Relaxed crystal structures

MgPdH (P4/mmm), relaxed in r2SCAN:
{"group": "P4/mmm", "cell": {"a": 3.177, "c": 3.509}, "sites": [["Mg", "1a", 0, 0, 0], ["Pd", "1d", 0.5, 0.5, 0.5], ["H", "1c", 0.5, 0.5, 0]]}

PdCuH (P4/mmm), relaxed in r2SCAN:
{"group": "P4/mmm", "cell": {"a": 2.811, "c": 3.726}, "sites": [["Cu", "1a", 0, 0, 0], ["Pd", "1d", 0.5, 0.5, 0.5], ["H", "1b", 0, 0, 0.5]]}

LiPdH (P-6m2), relaxed in PBEsol:
{"group": "P-6m2", "cell": {"a": 3.039, "c": 4.109}, "sites": [["Li", "1a", 0, 0, 0], ["Pd", "1d", "1/3", "2/3", 0.5], ["H", "1b", 0, 0, 0.5]]}

LiPdH (P4/mmm), relaxed in PBEsol:
{"group": "P4/mmm", "cell": {"a": 2.755, "c": 3.93}, "sites": [["Li", "1a", 0, 0, 0], ["Pd", "1d", 0.5, 0.5, 0.5], ["H", "1b", 0, 0, 0.5]]}

LiPdH (Pmmm), relaxed in r2SCAN:
{"group": "Pmmm", "cell": {"a": 3.962, "b": 4.041, "c": 3.695}, "sites": [["Pd", "1a", 0, 0, 0], ["Pd", "1f", 0.5, 0.5, 0], ["Li", "1d", 0.5, 0, 0.5], ["Li", "1g", 0, 0.5, 0.5], ["H", "1e", 0, 0.5, 0], ["H", "1c", 0, 0, 0.5]]}

LiPdH (Pmm2), relaxed in r2SCAN:
{"group": "Pmm2", "cell": {"a": 4.009, "b": 3.68, "c": 4.029}, "sites": [["Pd", "1a", 0, 0, 0], ["Pd", "1c", 0.5, 0, 0.5061], ["Li", "1b", 0, 0.5, 0.4966], ["Li", "1d", 0.5, 0.5, 0.0027], ["H", "1c", 0.5, 0, 0.0589], ["H", "1b", 0, 0.5, -0.009]]}

LiPdH (I41md), relaxed in PBEsol:
{"group": "I4_1md", "cell": {"a": 3.748, "c": 8.542}, "sites": [["Pd", "4a", 0, 0, 0], ["Li", "4a", 0, 0, 0.5027], ["H", "4a", 0, 0, 0.2089]]}

PdCuH (P4/mmm), relaxed in PBEsol:
{"group": "P4/mmm", "cell": {"a": 2.826, "c": 3.593}, "sites": [["Cu", "1a", 0, 0, 0], ["Pd", "1d", 0.5, 0.5, 0.5], ["H", "1c", 0.5, 0.5, 0]]}

PdBeH (P4/mmm), relaxed in r2SCAN:
{"group": "P4/mmm", "cell": {"a": 2.834, "c": 3.274}, "sites": [["Be", "1a", 0, 0, 0], ["Pd", "1d", 0.5, 0.5, 0.5], ["H", "1b", 0, 0, 0.5]]}

LiPdH (P42/mmc), relaxed in PBEsol:
{"group": "P4_2/mmc", "cell": {"a": 3.343, "c": 5.617}, "sites": [["Pd", "2a", 0, 0, 0], ["Li", "2f", 0.5, 0.5, 0.25], ["H", "2c", 0, 0.5, 0]]}

LiPdH (I4122), relaxed in r2SCAN:
{"group": "I4_122", "cell": {"a": 4.721, "c": 11.467}, "sites": [["Pd", "8d", 0.243, 0.243, 0], ["Li", "8f", 0.7529, 0.25, 0.125], ["H", "8c", 0, 0, 0.2737]]}

LiPdH (P4mm), relaxed in r2SCAN:
{"group": "P4mm", "cell": {"a": 2.842, "c": 7.28}, "sites": [["Pd", "1b", 0.5, 0.5, 0], ["H", "1a", 0, 0, 1.0024], ["Li", "1a", 0, 0, 0.2746], ["H", "1b", 0.5, 0.5, 0.2721], ["Pd", "1b", 0.5, 0.5, 0.5139], ["Li", "1a", 0, 0, 0.7423]]}

PdAgH (R3m), relaxed in r2SCAN:
{"group": "R3m", "cell": {"a": 3.017, "c": 13.921}, "sites": [["Pd", "3a", 0, 0, 0], ["Ag", "3a", 0, 0, 0.5041], ["H", "3a", 0, 0, 0.352]]}
